Relaxed structures from a DFT study of P substituting for Co at the coincidence interface of B20 CoSi(001) with O-terminated α-quartz SiO2(0001)

They can include metastable forms and reference structures, such as a clean host or a free molecule. Learned potentials proposed many of the starting structures, and made any amorphous part.

A periodic cell (Co80O84PSi116, net moment 21.3 μB), relaxed in r2SCAN with the first 53 atoms held:
281
Lattice="8.7644 0 0 -4.3822 17.5288 0 0.4487 0.4788 22.386" pbc="T T T"
Si 4.961 2.106 0.055
Si 5.24 7.024 0.192
Co 1.742 8.999 0.379
Si 0.798 11.449 0.407
Si 0.875 2.585 0.453
Si -3.545 15.672 0.505
Si 0.904 15.664 0.513
Co 1.72 0.313 0.612
Co 6.08 4.742 0.554
Co 1.71 4.808 0.555
Si 0.775 6.864 0.585
Co 6.117 9.206 0.722
Co 1.696 13.531 0.729
Co 6.09 0.322 0.773
Co -2.66 13.545 0.801
Si -0.496 4.602 1.247
Si 8.269 0.207 1.279
Si -0.508 8.976 1.32
Si 3.877 13.313 1.329
Si 3.868 0.141 1.441
Co 3.057 2.437 1.383
Si 3.843 4.599 1.356
Co -1.408 6.84 1.446
Co 3.075 6.915 1.446
Si 3.875 9.056 1.356
Co -1.292 11.284 1.366
Si -0.504 13.457 1.439
Co 7.423 2.461 1.516
Co 2.893 11.208 1.535
Co -1.381 15.606 1.588
Co 3.031 15.618 1.562
Si 5.923 9.866 20.24
Si 1.779 1.91 20.289
Si 1.935 6.838 20.293
Si 1.665 12.05 20.29
Si -2.712 14.77 20.303
Si 1.408 17.558 20.334
Si 5.902 5.007 20.362
O 5.599 11.293 20.96
O 2.257 5.487 21.055
O 2.32 0.68 21.152
O 5.605 1.396 21.216
O 0.958 2.953 21.24
O -2.026 13.551 21.185
O 5.63 6.295 21.336
O 5.339 15.816 21.296
O 1.158 16.252 21.252
O 1.503 8 21.426
O 6.083 8.739 21.401
O 1.635 10.843 21.438
O 1.351 13.187 21.415
O 6.093 3.86 21.544
Si -2.283 12.115 22.076
Co 0.811 1.56 2.696
Co 5.183 1.58 2.743
Si 1.697 3.799 2.684
Si 6.038 3.776 2.688
Co 0.806 5.934 2.723
Co 5.167 5.917 2.703
Si 6.024 8.15 2.742
Si 1.684 8.175 2.701
Co 0.767 10.28 2.666
Co 5.17 10.336 2.79
Si -2.739 12.515 2.777
Si 1.654 12.561 2.796
Co 5.142 14.697 2.804
Si -2.726 16.944 2.785
Si 1.688 16.935 2.809
Co 0.785 14.713 2.852
Si -1.346 5.953 3.529
Si 3.041 5.971 3.544
Si -1.373 10.349 3.534
Si 3.032 1.589 3.554
Si 7.434 1.586 3.578
Co -0.422 3.719 3.61
Co 3.929 3.709 3.615
Co -0.444 8.112 3.625
Co 3.924 8.106 3.639
Si 3.03 10.346 3.585
Si -1.369 14.732 3.647
Si 3.031 14.74 3.637
Co -0.459 12.47 3.672
Co 3.904 12.484 3.714
Co -0.443 16.876 3.698
Co 3.938 16.884 3.69
Co 1.71 0.285 4.936
Co 6.113 0.272 4.936
Co 1.726 4.636 4.863
Co 6.101 4.633 4.861
Si 0.854 6.776 4.933
Si 5.226 6.764 4.934
Co 6.078 9.022 4.895
Co 1.712 9.05 4.882
Si 0.843 2.4 4.96
Si 5.242 2.406 4.955
Si 0.826 11.162 4.979
Si 5.231 11.171 4.995
Co -2.69 13.419 4.951
Co 1.721 13.401 4.957
Si -3.565 15.563 5.038
Si 0.843 15.565 5.054
Si -0.524 4.612 5.72
Si 3.856 4.588 5.748
Si 3.857 0.211 5.812
Co 2.997 2.451 5.814
Co 7.372 2.458 5.814
Co -1.396 6.83 5.758
Co 2.983 6.825 5.799
Si -0.554 8.986 5.751
Si 3.843 8.958 5.779
Co -1.403 11.216 5.842
Si -0.528 13.361 5.809
Si 3.851 13.382 5.847
Co -1.425 15.639 5.848
Si 8.221 0.217 5.851
Co 2.932 11.242 5.871
Co 2.967 15.629 5.895
Co 0.758 1.535 7.137
Co 5.185 1.526 7.083
Si 1.656 3.758 7.091
Co 0.826 5.913 7.066
Co 5.158 5.895 7.065
Si 6.036 8.137 7.1
Co 0.809 10.227 7.074
Co 5.12 10.284 7.107
Si 6.046 3.729 7.196
Si 1.683 8.117 7.153
Si -2.753 12.526 7.203
Co 0.786 14.682 7.175
Co 5.118 14.732 7.228
Si -2.751 16.936 7.274
Si 1.657 16.927 7.344
Si 1.622 12.477 7.388
Si -1.42 14.642 7.821
Si 3.121 1.538 7.899
Co -0.448 3.81 7.901
Si 7.458 6.011 7.903
Co -0.46 8.099 7.94
Si 7.348 1.57 7.974
Co 3.864 3.713 8.014
Si 3.023 5.943 7.954
Si 2.982 10.285 7.966
Si -1.26 10.402 8.03
Co 3.885 12.473 8.019
Co -0.561 12.554 8.019
Si 2.911 14.651 7.972
Co 3.881 8.057 8.059
Co -0.484 16.83 8.147
Co 3.835 16.928 8.2
Co 6.169 4.771 9.195
Co 6.127 9.049 9.165
Co 1.867 0.47 9.322
Co 1.681 4.613 9.27
Si 5.323 6.848 9.32
Si 0.512 2.347 9.425
Si 0.817 6.802 9.439
Co 1.747 8.903 9.381
Si 5.237 11.104 9.449
Co -2.73 13.37 9.363
Co 0.686 11.087 9.484
Co 5.882 0.637 9.643
Co 1.672 15.874 9.568
Co 1.838 13.302 9.65
Si -2.667 15.747 9.653
Co 7.097 2.797 9.832
Co -0.392 14.679 9.792
P 2.814 2.712 9.923
Co 4.027 14.955 9.855
Si 4.15 4.743 10.015
Si -0.519 9.099 10.018
Co 2.964 11.039 10.026
Co -1.318 6.995 10.139
Si -0.497 4.757 10.188
Si 4.022 9.024 10.165
Co 2.973 6.651 10.257
Si -0.931 12.432 10.376
Si -0.436 17.172 10.416
Si 3.407 17.221 10.406
Si 4.088 12.836 10.64
Si 1.578 14.633 11.416
Si 5.874 2.03 11.475
Si 1.917 5.102 11.463
Si 1.646 10.004 11.464
O 4.043 8.035 11.58
O 0.234 4.949 11.921
O 4.057 17.515 11.882
O 7.138 6.79 12.009
O -1.224 12.116 11.976
O -0.912 16.994 12.006
O 4.541 2.616 12.216
O 0.181 9.954 12.257
O 4.384 12.742 12.263
O 0.254 14.728 12.396
O 2.734 14.749 12.576
O 2.584 4.351 12.736
O 6.786 1.785 12.816
O 2.518 9.669 12.828
Si -0.661 5.994 12.958
Si 3.657 8.564 13.095
Si -0.529 11.161 13.084
Si 8.087 0.908 13.181
Si -0.357 16.01 13.186
Si 3.746 13.749 13.347
Si 3.775 3.432 13.365
O 0.557 1.87 13.59
O 0.506 6.858 13.667
O 4.916 9.244 13.802
O 0.554 12.033 13.899
O 7.396 5.03 14.039
O 3.064 7.369 14.005
O 4.883 14.679 13.967
O 0.754 16.868 13.967
O 4.797 4.407 14.125
O -1.54 10.44 14.085
O -1.418 15.407 14.231
O 3.061 2.382 14.354
O 3.291 17.507 14.437
O 3 12.884 14.48
Si 1.661 7.068 14.774
Si 1.566 2.029 14.856
Si 6.056 9.661 14.855
Si 6.152 4.61 14.978
Si -2.649 14.69 14.988
Si 1.639 12.264 15.073
Si 1.874 17.1 15.107
O -2.361 13.178 15.508
O 1.591 0.596 15.569
O 1.837 5.729 15.638
O 6.593 8.32 15.584
O 6.527 3.236 15.73
O 1.254 8.313 15.715
O 1.998 10.857 15.763
O 1.097 3.194 15.875
O 2.125 15.707 15.873
O 5.866 5.792 16.034
O 5.497 10.697 15.962
O 5.728 0.737 16.095
O 1.042 13.304 16.163
O -3.059 15.562 16.269
Si 1.492 9.608 16.642
Si 5.875 12.123 16.629
Si 1.422 4.562 16.676
Si 6.12 7.235 16.694
Si 6.008 2.158 16.821
Si -3.04 17.091 16.771
Si 1.473 14.674 16.923
O 4.723 7.725 17.338
O 4.512 12.632 17.328
O 0.098 10.008 17.355
O 4.663 2.717 17.507
O 0.071 4.973 17.463
O 0.149 15.344 17.545
O 4.295 17.335 17.482
O 2.668 4.413 17.689
O 2.618 9.296 17.747
O -1.703 11.929 17.72
O -1.761 17.256 17.734
O 7.273 7.095 17.817
O 7.165 1.959 17.928
O 2.59 14.34 18.045
Si 3.812 8.473 18.437
Si -0.633 10.952 18.438
Si 3.77 3.59 18.535
Si -0.675 16.357 18.506
Si 8.14 0.854 18.598
Si -0.538 6.004 18.551
Si 3.775 13.37 18.558
O 0.698 1.569 19.136
O 0.347 17.436 19.131
O 4.728 9.54 19.236
O 0.467 11.845 19.227
O 4.75 4.635 19.319
O 0.67 6.777 19.269
O 4.905 14.2 19.335
O 3.209 7.406 19.467
O -1.425 9.997 19.478
O 3.063 12.264 19.524
O -1.469 15.411 19.531
O 3.05 2.635 19.587
O 7.311 5.187 19.613
O 2.912 17.591 19.726

A periodic cell (Co80O84PSi116, net moment 18.8 μB), relaxed in r2SCAN with the first 53 atoms held:
281
Lattice="8.7644 0 0 -4.3822 17.5288 0 0.4487 0.4788 22.386" pbc="T T T"
Si 4.961 2.106 0.055
Si 5.24 7.024 0.192
Co 1.742 8.999 0.379
Si 0.798 11.449 0.407
Si 0.875 2.585 0.453
Si -3.545 15.672 0.505
Si 0.904 15.664 0.513
Co 1.72 0.313 0.612
Co 6.08 4.742 0.554
Co 1.71 4.808 0.555
Si 0.775 6.864 0.585
Co 6.117 9.206 0.722
Co 1.696 13.531 0.729
Co 6.09 0.322 0.773
Co -2.66 13.545 0.801
Si -0.496 4.602 1.247
Si 8.269 0.207 1.279
Si -0.508 8.976 1.32
Si 3.877 13.313 1.329
Si 3.868 0.141 1.441
Co 3.057 2.437 1.383
Si 3.843 4.599 1.356
Co -1.408 6.84 1.446
Co 3.075 6.915 1.446
Si 3.875 9.056 1.356
Co -1.292 11.284 1.366
Si -0.504 13.457 1.439
Co 7.423 2.461 1.516
Co 2.893 11.208 1.535
Co -1.381 15.606 1.588
Co 3.031 15.618 1.562
Si 5.923 9.866 20.24
Si 1.779 1.91 20.289
Si 1.935 6.838 20.293
Si 1.665 12.05 20.29
Si -2.712 14.77 20.303
Si 1.408 17.558 20.334
Si 5.902 5.007 20.362
O 5.599 11.293 20.96
O 2.257 5.487 21.055
O 2.32 0.68 21.152
O 5.605 1.396 21.216
O 0.958 2.953 21.24
O -2.026 13.551 21.185
O 5.63 6.295 21.336
O 5.339 15.816 21.296
O 1.158 16.252 21.252
O 1.503 8 21.426
O 6.083 8.739 21.401
O 1.635 10.843 21.438
O 1.351 13.187 21.415
O 6.093 3.86 21.544
Si -2.283 12.115 22.076
Co 0.814 1.565 2.699
Co 5.179 1.58 2.74
Si 1.698 3.796 2.699
Si 6.032 3.773 2.686
Co 0.8 5.917 2.739
Co 5.167 5.911 2.721
Si 1.685 8.162 2.714
Co 0.77 10.267 2.672
Si 6.024 8.139 2.752
Co 5.176 10.321 2.796
Si -2.736 12.502 2.773
Si 1.654 12.549 2.794
Co 0.789 14.705 2.843
Co 5.149 14.691 2.795
Si -2.722 16.945 2.776
Si 1.684 16.929 2.795
Si -1.345 5.949 3.545
Si -1.37 10.331 3.54
Si 3.035 1.592 3.564
Si 7.436 1.589 3.571
Co 3.927 3.714 3.624
Si 3.037 5.96 3.563
Co -0.439 8.092 3.641
Si 3.034 10.33 3.588
Si -1.362 14.718 3.639
Si 3.039 14.724 3.62
Co -0.427 3.709 3.652
Co 3.927 8.086 3.657
Co -0.454 12.452 3.67
Co 3.917 12.466 3.71
Co -0.441 16.866 3.697
Co 3.945 16.881 3.676
Co 1.709 0.275 4.926
Co 6.135 0.268 4.898
Si 5.241 2.408 4.939
Co 1.716 4.631 4.899
Co 6.119 4.617 4.87
Co 1.718 9.033 4.9
Co 6.087 8.994 4.915
Co -2.674 13.404 4.944
Co 1.732 13.382 4.944
Si 0.86 2.396 4.984
Si 5.226 6.737 4.972
Si 0.845 6.756 4.973
Si 0.836 11.147 4.986
Si 5.242 11.148 4.998
Si -3.548 15.548 5.016
Si 0.85 15.55 5.032
Si 3.816 0.193 5.819
Si 8.232 0.228 5.821
Co 2.988 2.42 5.841
Co 7.359 2.478 5.836
Si -0.529 4.577 5.801
Si 3.86 4.558 5.784
Co -1.394 6.784 5.812
Co 2.986 6.808 5.829
Si 3.853 8.941 5.796
Si -0.549 8.958 5.775
Co -1.39 11.192 5.846
Si -0.517 13.339 5.809
Si 3.868 13.365 5.831
Co 2.999 15.61 5.834
Co 2.946 11.23 5.877
Co -1.415 15.617 5.852
Co 5.203 1.442 6.957
Co 0.759 1.538 7.142
Si 1.657 3.742 7.138
Co 5.217 5.833 7.124
Co 0.781 5.877 7.131
Si 6.044 8.108 7.131
Co 0.819 10.217 7.088
Co 5.13 10.271 7.118
Co 0.797 14.668 7.127
Si 1.688 8.099 7.18
Si -2.724 12.508 7.199
Co 5.164 14.695 7.197
Si -2.711 16.929 7.222
Si 1.713 16.901 7.274
Si 6.073 3.653 7.353
Si 1.647 12.478 7.387
Si -1.366 14.638 7.846
Si 2.914 14.662 7.895
Co 3.87 3.731 7.975
Si 3.033 5.931 7.958
Si 7.403 5.942 7.993
Co -0.467 8.068 7.962
Si 3.002 10.292 7.978
Si -1.258 10.389 8.035
Co -0.531 12.536 8.026
Co 3.907 12.492 8.029
Si 7.328 1.511 8.079
Si 3.261 1.558 8.122
Co 3.912 8.034 8.073
Co 3.894 16.943 8.07
Co -0.459 3.672 8.179
Co -0.413 16.825 8.195
Co 5.47 2.202 9.239
Co 6.135 9.04 9.18
Co 1.703 0.364 9.275
Si 1.012 2.459 9.325
Co 1.71 4.661 9.324
Si 5.325 6.769 9.376
Co 1.767 8.927 9.386
Co -2.696 13.322 9.353
Co 6.219 4.614 9.515
Si 0.844 6.859 9.478
Co 0.7 11.105 9.513
Si 5.251 11.1 9.479
Co 1.937 16.013 9.513
Co 1.832 13.349 9.654
Co 4.108 14.829 9.696
Si -2.623 15.674 9.681
Co -0.34 14.621 9.845
Si 4.037 4.693 9.97
Si -0.509 9.113 10.02
Co 2.983 11.053 10.043
P 0.755 17.725 9.994
Si -0.445 4.901 10.211
Co -1.328 7.007 10.161
Si 4.033 9.026 10.167
Co 3.066 2.596 10.262
Co 2.994 6.686 10.263
Si 3.897 17.003 10.293
Si -0.898 12.456 10.418
Si 4.086 12.843 10.671
Si 3.103 0.287 10.913
Si 5.899 2.911 11.199
Si 1.607 14.88 11.351
Si 1.936 5.122 11.478
Si 1.67 10.036 11.492
O 4.06 8.036 11.583
O 8.296 0.251 11.726
O 0.206 4.95 11.918
O -1.233 12.122 12.01
O 0.095 15.164 12.03
O 4.42 2.853 12.071
O 7.157 6.861 12.06
O 0.213 9.982 12.299
O 4.365 12.882 12.289
O 6.946 2.402 12.364
O -1.546 17.159 12.398
O 2.502 14.752 12.717
O 2.547 9.673 12.848
O 2.546 4.53 12.867
Si 7.941 1.249 12.953
Si -0.645 6.034 12.979
Si 3.694 8.574 13.098
Si -0.515 11.181 13.116
Si -0.591 16.094 13.183
Si 3.72 3.538 13.383
Si 3.657 13.827 13.381
O 0.487 2 13.54
O 0.571 6.857 13.65
O 4.97 9.262 13.767
O 0.557 12.096 13.902
O 3.121 7.389 14.036
O 4.771 14.789 14.017
O 0.505 16.945 13.98
O 7.305 0.36 14.145
O 7.414 5.087 14.081
O -1.497 10.456 14.148
O 4.832 4.385 14.151
O -1.409 15.152 14.184
O 3.019 2.385 14.258
O 3.027 12.874 14.512
Si 1.517 2.055 14.797
Si 1.703 7.09 14.777
Si 6.082 9.646 14.861
Si 6.181 4.625 15.011
Si -2.713 14.646 14.982
Si 1.713 17.242 15.003
Si 1.631 12.319 15.087
O 1.519 0.602 15.484
O -2.489 13.124 15.477
O 6.602 8.283 15.566
O 6.569 3.239 15.731
O 1.858 5.76 15.66
O 1.275 8.348 15.691
O 1.945 10.92 15.811
O 2.121 15.862 15.751
O 1.125 3.213 15.857
O 5.486 10.632 15.995
O 5.611 0.8 16.094
O 5.853 5.778 16.08
O 1.052 13.429 16.113
O -2.994 15.575 16.26
Si 1.482 9.628 16.647
Si 5.838 12.076 16.635
Si 1.418 4.581 16.675
Si 6.116 7.238 16.707
Si -3.026 17.116 16.73
Si 5.993 2.19 16.828
Si 1.519 14.805 16.838
O 4.72 7.746 17.334
O 0.05 4.985 17.437
O 0.08 9.981 17.366
O 4.492 12.588 17.35
O 4.669 2.798 17.502
O 0.207 15.444 17.517
O 4.312 17.346 17.454
O 2.637 4.435 17.717
O 2.615 9.315 17.743
O -1.701 11.926 17.694
O -1.742 17.314 17.68
O 7.266 7.107 17.834
O 7.152 1.939 17.918
O 2.667 14.438 17.925
Si 3.805 8.487 18.435
Si -0.64 10.95 18.434
Si -0.544 6.005 18.549
Si 3.768 13.414 18.527
Si -0.681 16.398 18.484
Si 8.141 0.843 18.586
Si 3.753 3.62 18.55
O 0.689 1.563 19.141
O 4.718 9.547 19.244
O 0.462 11.834 19.229
O 0.318 17.472 19.155
O 4.727 4.661 19.34
O 0.667 6.765 19.27
O 4.905 14.209 19.328
O 3.2 7.412 19.457
O -1.434 9.997 19.473
O 3.026 12.334 19.494
O -1.497 15.425 19.478
O 3.048 2.632 19.579
O 7.305 5.173 19.599
O 2.904 17.571 19.703
